Relaxed structures: Pbcn CaNb2O6(110) on Fm-3m KF(100)

1 cell of CaNb2O6(110) on 6 of KF(100), with [001] along [001]; the film is strained by +1.4% and −1.3% in the plane and +0.2% along its normal. The learned potential PET-MAD placed the film on the substrate, for up to three pairs of terminations. DFT then relaxed up to 6 Å on each side of the interface, with the rest of the substrate held and the rest of the film rigid, and the same atoms of each slab alone.

The interface (16 Ca, 42 F, 42 K, 32 Nb and 96 O atoms), relaxed in r2SCAN+rVV10:
228
Lattice="3.7311 3.7311 0 -11.1933 11.1933 0 0 0 53.76" pbc="T T F"
K 0 0 7.242
K -3.731 3.731 7.242
K 0 3.731 7.242
K -7.462 7.462 7.242
K -3.731 7.462 7.242
K -7.462 11.193 7.242
F 1.865 1.864 7.264
F -1.866 5.595 7.264
F 1.865 5.595 7.264
F -5.597 9.326 7.264
F -1.866 9.326 7.264
F -5.597 13.058 7.264
F 0.004 0.005 9.876
K -1.857 1.873 9.888
K 1.875 1.873 9.888
F -3.728 3.736 9.876
F 0.004 3.736 9.876
K -5.588 5.604 9.888
K -1.857 5.604 9.888
F -7.459 7.468 9.876
F -3.728 7.468 9.876
K -9.319 9.335 9.888
K -5.588 9.335 9.888
F -7.459 11.199 9.876
K 0 0 12.532
F -1.866 1.866 12.532
F 1.866 1.866 12.532
K -3.731 3.731 12.532
K 0 3.731 12.532
F -5.597 5.597 12.532
F -1.866 5.597 12.532
K -7.462 7.462 12.532
K -3.731 7.462 12.532
F -9.328 9.328 12.532
F -5.597 9.328 12.532
K -7.462 11.193 12.532
F 0 0 15.17
K -1.866 1.866 15.17
K 1.866 1.866 15.17
F -3.731 3.731 15.17
F 0 3.731 15.17
K -5.597 5.597 15.17
K -1.866 5.597 15.17
F -7.462 7.462 15.17
F -3.731 7.462 15.17
K -9.328 9.328 15.17
K -5.597 9.328 15.17
F -7.462 11.193 15.17
K 0 0 17.809
F -1.866 1.866 17.809
F 1.866 1.866 17.809
K -3.731 3.731 17.809
K 0 3.731 17.809
F -5.597 5.597 17.809
F -1.866 5.597 17.809
K -7.462 7.462 17.809
K -3.731 7.462 17.809
F -9.328 9.328 17.809
F -5.597 9.328 17.809
K -7.462 11.193 17.809
K -1.704 1.97 20.394
F -3.61 3.753 20.41
K -5.703 9.165 20.395
F -7.483 11.073 20.409
F 0.046 0.082 20.487
K 1.904 1.943 20.455
F 0.127 3.884 20.507
K -1.805 5.683 20.458
F -3.812 7.418 20.488
K -1.941 9.29 20.455
F -3.886 11.066 20.51
K -5.684 13.001 20.457
K -7.826 11.211 22.949
F 2.001 2.101 22.956
K -3.741 4.1 22.95
F -1.592 5.696 23.014
F -2.093 9.198 22.956
F -5.691 12.793 23.014
K 0.606 4.304 23.324
K -4.295 10.595 23.316
K -3.659 7.243 23.56
K -10.969 11.129 23.561
F -0.636 2.34 24.083
F -6.064 8.106 24.08
O -2.99 3.029 25.09
O -6.75 10.461 25.086
Nb -1.477 2.492 25.901
O 2.119 4.336 25.864
Nb -6.212 8.948 25.897
O -4.326 9.084 25.86
O -3.152 6.332 26.017
O -10.054 10.625 26.016
Ca -0.929 6.393 26.523
Ca -6.383 12.132 26.518
O -0.679 4.144 26.643
O -7.865 8.153 26.642
O 0.589 2.055 27.097
O -5.776 6.884 27.093
O 1.239 5.932 27.605
Nb -3.988 6.379 27.582
O -5.921 9.965 27.601
Nb -10.098 11.459 27.582
Nb 1.134 3.926 27.697
Nb -3.917 10.072 27.695
O -4.303 4.492 27.865
O -8.211 11.772 27.863
O 2.945 3.476 28.305
O -3.466 8.261 28.302
O -2.179 6.113 28.593
O -6.101 13.38 28.589
Ca -1.994 3.844 29.205
Ca -7.565 9.466 29.201
O 0.321 4.052 29.308
O -4.039 10.882 29.307
Nb -1.668 7.712 29.601
Nb -7.696 12.867 29.601
O -4.985 5.985 29.758
O -9.7 12.453 29.758
O -1.264 1.954 30.422
O -0.219 7.013 30.373
O -5.676 8.743 30.415
O -7.001 11.417 30.373
O -2.983 7.665 31.007
O -7.648 14.179 31.009
Nb 0.204 1.299 31.183
Nb -5.019 7.28 31.18
O -1.813 4.83 31.381
O -8.564 9.279 31.373
Ca 0.52 5.101 31.58
Ca -5.085 10.681 31.586
O 0.793 2.852 32.159
O -6.57 6.695 32.167
O -4.445 5.402 32.524
O -9.113 11.909 32.532
O 2.853 4.525 32.893
O -4.515 8.375 32.887
Nb -2.634 4.887 32.962
Nb -8.609 10.09 32.959
Nb 2.593 2.637 33.174
O -2.89 2.998 33.244
Nb -2.625 8.622 33.178
O -6.718 10.34 33.247
O -2.123 6.806 33.609
O -6.793 13.306 33.612
O -0.833 4.673 33.975
O -4.666 12.021 33.97
Ca -6.148 8.036 34.547
Ca -0.56 2.426 34.553
O 1.769 2.695 34.755
O -2.672 9.437 34.762
Nb -0.245 6.224 34.954
Nb -6.22 11.434 34.955
O -3.591 4.539 35.126
O -8.253 11.043 35.128
O 1.212 5.561 35.732
O -5.549 9.985 35.739
O 0.177 0.532 35.775
O -4.258 7.3 35.77
O -1.552 6.234 36.377
O -6.217 12.747 36.378
Nb -3.587 5.848 36.55
Nb -9.558 11.061 36.553
O -7.133 7.848 36.743
O -0.381 3.399 36.75
Ca 1.952 3.67 36.949
Ca -3.654 9.249 36.956
O -5.138 5.263 37.536
O -8.969 12.614 37.528
O -3.013 3.971 37.894
O -7.682 10.478 37.901
Nb -1.203 3.455 38.332
O -3.084 6.944 38.257
Nb -7.178 8.658 38.329
O -6.91 14.287 38.263
Nb -1.194 7.191 38.547
Nb -7.169 12.399 38.544
O -1.459 1.567 38.614
O -5.287 8.909 38.617
O -0.692 5.375 38.979
O -5.362 11.874 38.981
O 0.599 3.242 39.345
O -3.235 10.59 39.34
Ca 0.871 0.995 39.922
Ca -4.717 6.605 39.916
O -1.24 8.006 40.131
O -7.993 12.457 40.125
Nb 1.186 4.793 40.323
Nb -4.789 10.002 40.325
O -2.159 3.108 40.495
O -6.822 9.611 40.497
O 2.647 4.105 41.07
O -4.094 8.548 41.078
O -2.809 5.847 41.155
O -9.565 10.277 41.154
O -0.105 4.818 41.741
O -4.812 11.303 41.738
Nb -2.11 4.399 41.93
Nb -8.119 9.575 41.93
O 1.062 1.958 42.238
O -5.681 6.409 42.238
Ca -2.165 7.817 42.227
Ca -7.809 13.365 42.224
O -3.684 3.881 42.961
O -7.602 11.155 42.957
O -1.559 2.556 43.175
O -6.277 9.03 43.175
O -1.559 5.452 43.687
O -5.44 12.761 43.684
Nb 0.227 2.122 43.831
Nb -5.843 7.243 43.831
O -3.717 7.316 43.88
O -11.04 11.188 43.876
Nb 0.311 5.825 43.972
Nb -5.815 10.889 43.971
O 0.755 3.949 44.402
O -3.939 10.45 44.401
O -5.522 5.551 44.968
O -9.27 12.99 44.962
Ca -3.283 5.171 45.196
Ca -8.896 10.753 45.197
Nb 2.845 3.478 45.439
Nb -3.47 8.354 45.446
O 0.254 6.663 45.514
O -6.656 10.95 45.511
O -0.896 1.607 45.569
O -5.328 8.376 45.569
O -2.948 7.035 46.518
O -7.031 14.148 46.514

The strained slab of Pbcn CaNb2O6(110) alone (16 Ca, 32 Nb and 96 O atoms), relaxed in r2SCAN+rVV10:
144
Lattice="3.7311 3.7311 0 -11.1933 11.1933 0 0 0 34.56" pbc="T T F"
O -2.752 3.107 6.509
O -6.824 10.226 6.507
O 2.314 4.466 7.483
O -3.138 6.333 7.52
O -4.452 8.893 7.481
O -10.054 10.613 7.519
Nb -1.436 2.6 7.583
Nb -6.317 8.911 7.581
Ca -0.889 6.527 7.848
Ca -6.515 12.095 7.846
O -0.537 4.287 8.083
O -8.006 8.014 8.085
O 0.642 2.146 8.633
O -5.864 6.834 8.629
O 1.237 6.09 9.141
Nb -3.986 6.406 9.054
O -6.076 9.969 9.138
Nb -10.125 11.459 9.054
Nb 1.169 3.978 9.201
Nb -3.966 10.039 9.2
O -4.353 4.528 9.348
O -8.246 11.825 9.346
O 2.955 3.529 9.869
O -3.517 8.251 9.867
O -2.193 6.128 10.072
O -6.116 13.395 10.068
Ca -1.989 3.916 10.796
O 0.337 4.132 10.799
Ca -7.637 9.461 10.792
O -4.117 10.867 10.799
Nb -1.682 7.715 11.099
Nb -7.698 12.882 11.099
O -5.002 5.979 11.294
O -9.694 12.471 11.294
O -0.234 7.013 11.876
O -5.707 8.734 11.947
O -7.001 11.432 11.875
O -1.254 1.985 11.955
O -2.981 7.663 12.533
O -7.646 14.177 12.535
Nb 0.207 1.297 12.71
Nb -5.016 7.278 12.706
O -1.81 4.829 12.907
O -8.562 9.277 12.899
Ca 0.523 5.099 13.106
Ca -5.083 10.679 13.113
O 0.795 2.85 13.685
O -6.567 6.693 13.693
O -4.442 5.4 14.05
O -9.111 11.907 14.058
O 2.855 4.523 14.419
O -4.513 8.373 14.413
Nb -2.632 4.885 14.488
Nb -8.607 10.088 14.486
Nb 2.595 2.635 14.7
Nb -2.623 8.62 14.704
O -2.888 2.997 14.77
O -6.716 10.338 14.773
O -2.121 6.804 15.135
O -6.791 13.304 15.138
O -0.83 4.672 15.502
O -4.664 12.019 15.496
Ca -0.558 2.424 16.079
Ca -6.146 8.034 16.073
O 1.771 2.693 16.282
O -2.669 9.435 16.288
Nb -0.243 6.222 16.48
Nb -6.218 11.432 16.481
O -3.588 4.537 16.652
O -8.251 11.041 16.654
O 0.18 0.53 17.302
O 1.215 5.56 17.259
O -4.255 7.298 17.296
O -5.547 9.983 17.265
O -1.549 6.232 17.903
O -6.215 12.745 17.904
Nb -3.585 5.846 18.076
Nb -9.555 11.059 18.079
O -0.379 3.397 18.276
O -7.13 7.846 18.269
Ca 1.954 3.668 18.475
Ca -3.651 9.248 18.482
O -5.136 5.261 19.063
O -8.967 12.612 19.055
O -3.011 3.969 19.42
O -7.679 10.476 19.428
O -3.082 6.942 19.783
O -6.907 14.285 19.789
Nb -1.2 3.454 19.858
Nb -7.175 8.656 19.855
O -1.457 1.565 20.14
Nb -1.191 7.189 20.073
O -5.285 8.907 20.143
Nb -7.167 12.397 20.07
O -0.689 5.373 20.505
O -5.359 11.872 20.507
O 0.601 3.24 20.871
O -3.233 10.588 20.866
Ca 0.873 0.993 21.448
Ca -4.715 6.603 21.443
O -1.238 8.004 21.657
O -7.991 12.455 21.651
Nb 1.189 4.791 21.849
Nb -4.787 10.001 21.851
O -2.157 3.106 22.021
O -6.819 9.61 22.023
O 2.65 4.103 22.596
O -4.091 8.546 22.604
O -2.806 5.845 22.681
O -9.562 10.276 22.68
O -0.102 4.816 23.267
O -4.81 11.301 23.264
Nb -2.107 4.398 23.456
Nb -8.117 9.573 23.456
Ca -7.807 13.364 23.75
O 1.065 1.956 23.765
O -5.678 6.407 23.764
Ca -2.163 7.816 23.753
O -3.682 3.88 24.487
O -7.6 11.153 24.483
O -1.556 2.554 24.701
O -6.274 9.028 24.701
O -1.557 5.45 25.213
O -5.437 12.759 25.21
Nb 0.23 2.12 25.357
Nb -5.84 7.241 25.357
O -3.715 7.314 25.407
O -11.038 11.186 25.403
Nb 0.313 5.823 25.498
Nb -5.812 10.887 25.497
O 0.758 3.947 25.928
O -3.936 10.448 25.927
O -5.52 5.549 26.495
O -9.268 12.988 26.488
Ca -3.281 5.169 26.723
Ca -8.893 10.751 26.723
Nb 2.848 3.476 26.965
O 0.256 6.661 27.04
Nb -3.467 8.352 26.972
O -6.654 10.948 27.038
O -0.893 1.605 27.095
O -5.326 8.374 27.095
O -2.945 7.034 28.044
O -7.029 14.146 28.04
